Relaxed structures from a DFT study of these cases, among others:
- the reaction In* + 3 F* + 2 Ga(NMe2)3(g) → In vacancy + InF(NMe2)2(g) + 2 GaF(NMe2)2(g) at a top In atom (originally bonded to 3 O and 3 F) on fluorinated bixbyite In2O3(111), with 3.4 F per nm²
- the reaction In(NMe2)* + F* + HNMe2(g) → In(NMe2)2* + HF(g) at a top In atom (originally bonded to 3 O and 3 F) on fluorinated bixbyite In2O3(111), with 3.4 F per nm²
- gaseous InF(NMe2)2
- the reaction In(NMe2)* + F* + Ga(NMe2)3(g) → In(NMe2)2* + GaF(NMe2)2(g) at a top In atom (originally bonded to 3 O and 3 F) on fluorinated bixbyite In2O3(111), with 3.4 F per nm²
- a top In atom (originally bonded to 3 O and 3 F) carrying 1 NMe2 (the surface has 1 F fewer) on fluorinated bixbyite In2O3(111), with 3.4 F per nm²
- a top In atom (originally bonded to 3 O and 3 F) carrying 2 NMe2 (the surface has 2 F fewer) on fluorinated bixbyite In2O3(111), with 3.4 F per nm²
- the reaction In* + 3 F* + 2 HNMe2(g) → In vacancy + InF(NMe2)2(g) + 2 HF(g) at a top In atom (originally bonded to 3 O and 3 F) on fluorinated bixbyite In2O3(111), with 3.4 F per nm²
- the reaction In(NMe2)2* + F* → In vacancy + InF(NMe2)2(g) at a top In atom (originally bonded to 3 O and 3 F) on fluorinated bixbyite In2O3(111), with 3.4 F per nm²

They can include metastable forms and reference structures, such as a clean host or a free molecule. Learned potentials proposed many of the starting structures, and made any amorphous part.

A slab (4 C, 10 F, 12 H, 48 In, 2 N and 66 O atoms), relaxed in r2SCAN+rVV10 with the first 43 atoms held:
142
Lattice="14.3236 0 0 -7.1618 12.4046 0 0 0 27.5" pbc="T T F"
F 4.151 0.143 6.001
F 12.12 3.526 6
F 5.206 8.733 6
F -0.077 6.39 6.285
F 1.662 9.144 6.285
F -1.592 9.274 6.285
O 3.451 6.006 6.653
O -3.689 6.41 6.653
O 0.23 12.391 6.653
O 8.844 3.03 6.839
O 5.36 3.228 6.839
O 7.274 6.145 6.839
O 10.521 0.148 6.889
O 2.026 3.216 6.889
O 8.93 9.039 6.889
In -1.907 5.341 7.19
In 3.485 8.084 7.189
In -1.586 11.382 7.19
In 3.672 1.929 7.34
In 7.034 1.99 7.258
In 10.812 2.217 7.339
In 9.079 5.097 7.258
In 5.366 5.315 7.258
In 6.993 8.256 7.339
In -0.003 8.269 7.433
In 1.715 5.209 7.535
In -3.512 8.311 7.535
In 1.789 11.287 7.535
In 0.351 2.24 7.654
In -5.401 10.977 7.653
In 5.042 11.591 7.654
O 1.878 0.639 7.798
O 12.827 1.309 7.797
O 6.772 10.455 7.797
O -0.246 4.362 8.107
O 3.502 10.012 8.106
O -3.265 10.432 8.107
O 5.278 0.785 8.201
O 11.001 4.179 8.202
O 5.2 7.438 8.201
O -1.668 7.31 8.318
O 1.661 7.307 8.317
O -0.001 10.191 8.318
O 7.327 2.241 9.324
O 5.451 4.938 9.323
O 8.726 5.224 9.329
O 7.446 8.23 9.548
O 10.578 1.839 9.552
O 3.459 2.325 9.55
O 1.935 4.879 9.7
O -3.909 8.286 9.707
O 1.962 11.649 9.705
O 0.298 2.019 9.849
O -5.565 11.132 9.848
O 5.257 11.651 9.844
In 2.026 0.854 10.21
In 5.439 1.304 10.189
In 12.559 1.333 10.22
In 10.501 4.054 10.207
In 5.573 7.037 10.188
In 6.877 10.202 10.184
In 0.005 4.142 10.305
In 7.171 4.135 10.349
In -3.592 10.319 10.312
In 3.563 10.358 10.315
In 3.817 4.207 10.45
In 8.777 1.207 10.473
In 1.789 6.924 10.466
In 8.898 6.996 10.482
In -2.063 7.397 10.472
In 0.268 10.497 10.472
O -0.298 6.252 10.78
O 1.897 9.029 10.783
O -1.613 9.545 10.786
O -1.922 3.402 10.92
O 5.153 9.014 10.853
O -3.243 12.374 10.869
O 6.882 0.062 11.137
O 10.833 5.937 11.141
O 3.768 6.414 11.124
O 5.603 3.054 11.363
O 8.882 3.324 11.366
O 7.01 6.028 11.374
O 1.645 0.822 12.421
O 12.742 0.976 12.385
O 3.304 4.058 12.439
O 7.053 10.487 12.36
O 9.166 0.818 12.466
O 0.26 3.926 12.503
O 9.041 7.544 12.475
O -3.888 10.273 12.544
O 3.674 10.637 12.548
O 1.482 6.964 12.808
O -1.87 7.645 12.814
O 0.385 10.204 12.811
In -0.352 6.038 12.963
In 2.111 9.081 12.961
In 5.34 9.242 12.966
In -1.759 9.701 12.968
In -3.541 12.403 12.981
In -1.702 3.093 13.069
In 7.359 0.022 13.329
In 3.472 6.009 13.314
In -3.675 6.376 13.336
In 1.9 2.88 13.425
In 8.953 2.999 13.446
In 5.265 3.182 13.442
In 10.854 0.235 13.502
In 7.272 6.257 13.454
In 8.721 9.324 13.503
In 7.079 12.309 13.535
O -2.009 5.085 13.758
O 3.76 8.076 13.751
O -1.736 11.634 13.754
O 7.073 2.137 13.858
O 8.96 5.086 13.876
O 5.447 5.229 13.869
O 3.731 1.856 13.974
O 10.867 2.385 13.951
O 6.857 8.225 13.977
F 0.224 1.958 14.459
F 2.194 4.726 14.639
F -4.108 8.095 14.688
F 1.815 11.973 14.702
N -5.941 11.018 14.935
H 2.682 0.202 15.021
N 5.144 12.071 15.02
H 4.615 9.973 15.116
C -4.786 11.697 15.549
H 12.64 1.684 15.635
H 6.891 9.703 15.691
C 4.611 10.884 15.721
H -3.923 11.034 15.675
H 3.568 11.052 16.015
C 12.387 0.718 16.058
C 7.689 10.343 16.053
H -5.056 12.076 16.541
H 11.427 0.822 16.577
H 8.398 9.703 16.594
H 5.181 10.664 16.625
H 13.148 0.461 16.803
H 7.293 11.075 16.762

A slab (4 C, 10 F, 12 H, 48 In, 2 N and 66 O atoms), relaxed in r2SCAN+rVV10 with the first 43 atoms held:
142
Lattice="14.3236 0 0 -7.1618 12.4046 0 0 0 27.5" pbc="T T F"
F 4.151 0.143 6.001
F 12.12 3.526 6
F 5.206 8.733 6
F -0.077 6.39 6.285
F 1.662 9.144 6.285
F -1.592 9.274 6.285
O 3.451 6.006 6.653
O -3.689 6.41 6.653
O 0.23 12.391 6.653
O 8.844 3.03 6.839
O 5.36 3.228 6.839
O 7.274 6.145 6.839
O 10.521 0.148 6.889
O 2.026 3.216 6.889
O 8.93 9.039 6.889
In -1.907 5.341 7.19
In 3.485 8.084 7.189
In -1.586 11.382 7.19
In 3.672 1.929 7.34
In 7.034 1.99 7.258
In 10.812 2.217 7.339
In 9.079 5.097 7.258
In 5.366 5.315 7.258
In 6.993 8.256 7.339
In -0.003 8.269 7.433
In 1.715 5.209 7.535
In -3.512 8.311 7.535
In 1.789 11.287 7.535
In 0.351 2.24 7.654
In -5.401 10.977 7.653
In 5.042 11.591 7.654
O 1.878 0.639 7.798
O 12.827 1.309 7.797
O 6.772 10.455 7.797
O -0.246 4.362 8.107
O 3.502 10.012 8.106
O -3.265 10.432 8.107
O 5.278 0.785 8.201
O 11.001 4.179 8.202
O 5.2 7.438 8.201
O -1.668 7.31 8.318
O 1.661 7.307 8.317
O -0.001 10.191 8.318
O 7.325 2.252 9.315
O 5.483 4.958 9.317
O 8.749 5.236 9.329
O 10.58 1.847 9.546
O 7.452 8.244 9.549
O 3.467 2.341 9.554
O 1.925 4.865 9.713
O -3.909 8.29 9.709
O 1.95 11.648 9.691
O -5.56 11.146 9.846
O 5.246 11.644 9.824
O 0.296 2.007 9.857
In 2.03 0.86 10.187
In 5.435 1.314 10.187
In 12.543 1.321 10.228
In 10.541 4.05 10.226
In 5.59 7.089 10.204
In 6.876 10.214 10.202
In -0.013 4.117 10.326
In 7.198 4.151 10.344
In -3.601 10.322 10.32
In 3.552 10.323 10.286
In 8.767 1.209 10.434
In 3.849 4.244 10.403
In 1.773 6.913 10.466
In 8.903 7.002 10.487
In -2.061 7.395 10.474
In 0.253 10.494 10.465
O -0.31 6.217 10.795
O 1.852 9.013 10.759
O -1.631 9.538 10.799
O 5.173 9.048 10.918
O -3.266 12.391 10.878
O -1.904 3.365 11.01
O 6.844 0.043 11.121
O 10.847 5.939 11.145
O 3.771 6.459 11.092
O 5.644 3.057 11.352
O 8.903 3.333 11.359
O 7.021 6.04 11.371
O 12.666 0.869 12.348
O 7.126 10.532 12.339
O 9.098 0.83 12.42
O 3.435 4.147 12.404
O 3.547 10.641 12.438
O 1.655 0.924 12.472
O 9.06 7.545 12.485
O 0.309 3.875 12.565
O -3.897 10.297 12.568
O 1.487 6.947 12.803
O -1.859 7.626 12.832
O 0.354 10.2 12.813
In 2.079 9.074 12.943
In 3.645 0.018 12.989
In -0.352 6.008 12.972
In -1.776 9.69 12.984
In 5.326 9.412 13.068
In -1.652 2.969 13.237
In 7.349 0.009 13.31
In 2.049 2.973 13.301
In 3.555 6.095 13.298
In -3.657 6.355 13.34
In 10.811 0.157 13.364
In 8.964 2.977 13.434
In 5.345 3.227 13.43
In 7.308 6.298 13.446
In 8.703 9.329 13.521
In 7.122 12.354 13.504
O -1.996 5.031 13.77
O 3.759 8.153 13.757
O -1.736 11.631 13.779
O 3.795 1.894 13.934
O 7.09 2.122 13.887
O 8.978 5.071 13.867
O 5.5 5.267 13.889
O 10.825 2.239 13.968
O 6.846 8.258 13.955
F 5.243 11.322 14.361
F 2.327 4.776 14.611
F 1.938 11.912 14.618
F -4.089 8.087 14.689
N -0.517 1.714 14.881
N -6.02 10.985 14.978
H -4.334 12.332 15.075
H 1.608 1.947 15.184
H 11.916 0.984 15.583
C 0.639 2.315 15.566
H 0.631 3.411 15.575
H 6.625 9.857 15.663
C -4.848 11.557 15.657
H -4.111 10.796 15.934
C 12.832 1.425 15.958
C 7.478 10.397 16.059
H 12.544 2.35 16.471
H 0.692 2 16.615
H 8.076 9.688 16.645
H -5.152 12.078 16.573
H 13.266 0.743 16.696
H 7.122 11.178 16.738

A slab (4 C, 10 F, 12 H, 48 In, 2 N and 66 O atoms), relaxed in r2SCAN+rVV10 with the first 43 atoms held:
142
Lattice="14.3236 0 0 -7.1618 12.4046 0 0 0 27.5" pbc="T T F"
F 4.151 0.143 6.001
F 12.12 3.526 6
F 5.206 8.733 6
F -0.077 6.39 6.285
F 1.662 9.144 6.285
F -1.592 9.274 6.285
O 3.451 6.006 6.653
O -3.689 6.41 6.653
O 0.23 12.391 6.653
O 8.844 3.03 6.839
O 5.36 3.228 6.839
O 7.274 6.145 6.839
O 10.521 0.148 6.889
O 2.026 3.216 6.889
O 8.93 9.039 6.889
In -1.907 5.341 7.19
In 3.485 8.084 7.189
In -1.586 11.382 7.19
In 3.672 1.929 7.34
In 7.034 1.99 7.258
In 10.812 2.217 7.339
In 9.079 5.097 7.258
In 5.366 5.315 7.258
In 6.993 8.256 7.339
In -0.003 8.269 7.433
In 1.715 5.209 7.535
In -3.512 8.311 7.535
In 1.789 11.287 7.535
In 0.351 2.24 7.654
In -5.401 10.977 7.653
In 5.042 11.591 7.654
O 1.878 0.639 7.798
O 12.827 1.309 7.797
O 6.772 10.455 7.797
O -0.246 4.362 8.107
O 3.502 10.012 8.106
O -3.265 10.432 8.107
O 5.278 0.785 8.201
O 11.001 4.179 8.202
O 5.2 7.438 8.201
O -1.668 7.31 8.318
O 1.661 7.307 8.317
O -0.001 10.191 8.318
O 7.325 2.252 9.315
O 5.483 4.958 9.317
O 8.749 5.236 9.329
O 10.58 1.847 9.546
O 7.452 8.244 9.548
O 3.467 2.341 9.554
O 1.925 4.865 9.714
O -3.909 8.29 9.709
O 1.95 11.648 9.691
O -5.56 11.146 9.846
O 5.246 11.644 9.824
O 0.296 2.007 9.857
In 2.03 0.861 10.188
In 5.435 1.314 10.187
In 12.543 1.321 10.227
In 10.541 4.05 10.226
In 5.59 7.088 10.204
In 6.876 10.214 10.201
In -0.012 4.117 10.327
In 7.199 4.151 10.343
In -3.601 10.322 10.32
In 3.552 10.323 10.286
In 8.767 1.209 10.434
In 3.849 4.244 10.404
In 1.774 6.913 10.466
In 8.903 7.002 10.488
In -2.061 7.395 10.474
In 0.252 10.494 10.465
O -0.31 6.216 10.794
O 1.852 9.013 10.759
O -1.632 9.538 10.799
O 5.173 9.048 10.917
O -3.266 12.391 10.879
O -1.903 3.365 11.009
O 6.845 0.043 11.121
O 10.846 5.94 11.145
O 3.772 6.459 11.092
O 5.645 3.057 11.352
O 8.903 3.333 11.359
O 7.022 6.04 11.37
O 12.665 0.868 12.347
O 7.127 10.532 12.339
O 9.098 0.83 12.421
O 3.435 4.147 12.405
O 3.547 10.641 12.438
O 1.655 0.925 12.473
O 9.059 7.546 12.486
O 0.311 3.875 12.566
O -3.898 10.297 12.568
O 1.487 6.947 12.801
O -1.858 7.626 12.831
O 0.354 10.199 12.813
In 2.079 9.075 12.943
In 3.644 0.018 12.989
In -0.352 6.007 12.971
In -1.777 9.69 12.984
In 5.326 9.412 13.067
In -1.654 2.969 13.236
In 7.35 0.008 13.311
In 2.05 2.974 13.306
In 3.557 6.096 13.298
In -3.657 6.356 13.34
In 10.811 0.157 13.364
In 8.964 2.976 13.435
In 5.346 3.227 13.43
In 7.309 6.298 13.446
In 8.703 9.329 13.523
In 7.122 12.355 13.501
O -1.996 5.031 13.769
O 3.76 8.153 13.756
O -1.736 11.631 13.778
O 3.796 1.894 13.936
O 7.09 2.122 13.885
O 8.979 5.071 13.867
O 5.502 5.267 13.887
O 10.825 2.238 13.971
O 6.846 8.258 13.955
F 5.241 11.322 14.359
F 2.334 4.783 14.613
F 1.939 11.914 14.62
F -4.089 8.086 14.69
N -0.519 1.719 14.878
N -6.025 10.986 14.98
H -4.311 12.299 15.076
H 1.605 1.937 15.195
C 0.637 2.338 15.547
H 0.644 3.433 15.508
H 11.938 0.945 15.596
H 6.614 9.862 15.658
C -4.86 11.559 15.669
C 12.837 1.427 15.96
H -4.148 10.791 15.992
C 7.464 10.402 16.057
H 12.518 2.353 16.453
H 0.675 2.078 16.611
H 8.059 9.695 16.649
H -5.176 12.118 16.558
H 13.289 0.774 16.714
H 7.105 11.187 16.731

A molecule (4 C, 1 F, 12 H, 1 In and 2 N atoms), relaxed in r2SCAN+rVV10:
20
pbc="F F F"
In -0.348 -0.118 0.62
F -1.302 -0.468 2.311
N -1.693 0.045 -0.869
C -3.066 0.356 -0.512
C -1.334 0.546 -2.179
H -3.75 -0.134 -1.218
H -3.281 1.434 -0.544
H -3.293 -0.009 0.49
H -1.985 0.094 -2.94
H -0.305 0.282 -2.431
H -1.439 1.638 -2.271
N 1.598 -0.577 0.859
C 2.602 -0.195 -0.112
C 2.124 -0.626 2.211
H 2.186 -0.184 -1.122
H 3.424 -0.923 -0.102
H 3.045 0.794 0.085
H 2.571 0.327 2.531
H 2.909 -1.391 2.274
H 1.337 -0.889 2.919

A molecule (8 C, 2 F, 24 H, 2 In and 4 N atoms), relaxed in r2SCAN+rVV10:
40
pbc="F F F"
In 1.325 -0.541 1.039
F 2.77 0.725 1.508
N 1.021 -0.176 -1.135
C 1.105 -1.393 -1.957
C 1.953 0.846 -1.635
H 2.107 -1.835 -1.903
H 0.9 -1.167 -3.01
H 0.373 -2.124 -1.614
H 2.987 0.485 -1.606
H 1.903 1.745 -1.018
H 1.717 1.117 -2.67
N 1.277 -2.377 1.913
C 2.492 -2.914 2.492
C 0.447 -3.409 1.321
H 3.108 -2.116 2.911
H 3.108 -3.476 1.771
H 2.243 -3.606 3.308
H -0.45 -2.982 0.867
H 0.127 -4.12 2.096
H 0.97 -3.996 0.546
In -1.032 0.512 -0.777
F -1.8 -1.328 -0.628
N -0.505 0.676 1.342
C -1.474 0.044 2.252
C -0.177 2.033 1.805
H -1.754 -0.939 1.873
H -2.381 0.653 2.34
H -1.049 -0.073 3.255
H 0.551 2.499 1.14
H -1.074 2.662 1.839
H 0.26 2.011 2.808
N -1.713 2.166 -1.764
C -2.921 2.796 -1.266
C -1.681 2.151 -3.214
H -3.849 2.307 -1.604
H -2.963 3.839 -1.609
H -2.928 2.812 -0.173
H -2.529 1.619 -3.673
H -0.759 1.69 -3.577
H -1.703 3.182 -3.595

A molecule (8 C, 2 F, 24 H, 2 In and 4 N atoms), relaxed in r2SCAN+rVV10:
40
pbc="F F F"
In 1.037 1.225 0.77
F 1.308 3.169 1.022
N 0.529 1.054 -1.368
C 1.327 0.1 -2.15
C 0.487 2.362 -2.047
H 1.407 -0.852 -1.622
H 2.338 0.485 -2.325
H 0.874 -0.086 -3.132
H -0.103 3.071 -1.467
H 0.034 2.272 -3.04
H 1.496 2.772 -2.16
N 2.191 -0.354 1.405
C 3.521 -0.482 0.837
C 2.215 -0.644 2.828
H 3.511 -0.267 -0.234
H 3.88 -1.513 0.961
H 4.268 0.178 1.307
H 1.217 -0.553 3.263
H 2.55 -1.678 2.99
H 2.895 0.007 3.401
In -1.519 0.328 -0.918
F -2.755 1.695 -1.618
N -2.004 -1.646 -1.084
C -2.991 -2.06 -2.061
C -0.968 -2.641 -0.903
H -3.754 -1.29 -2.19
H -3.496 -2.975 -1.721
H -2.561 -2.28 -3.052
H -0.424 -2.887 -1.832
H -1.405 -3.581 -0.535
H -0.23 -2.314 -0.165
N -1.104 0.929 1.172
C -1.791 2.189 1.512
C -1.449 -0.116 2.146
H -1.534 2.967 0.794
H -1.496 2.535 2.508
H -2.878 2.056 1.497
H -2.523 -0.331 2.131
H -1.186 0.196 3.164
H -0.916 -1.04 1.917
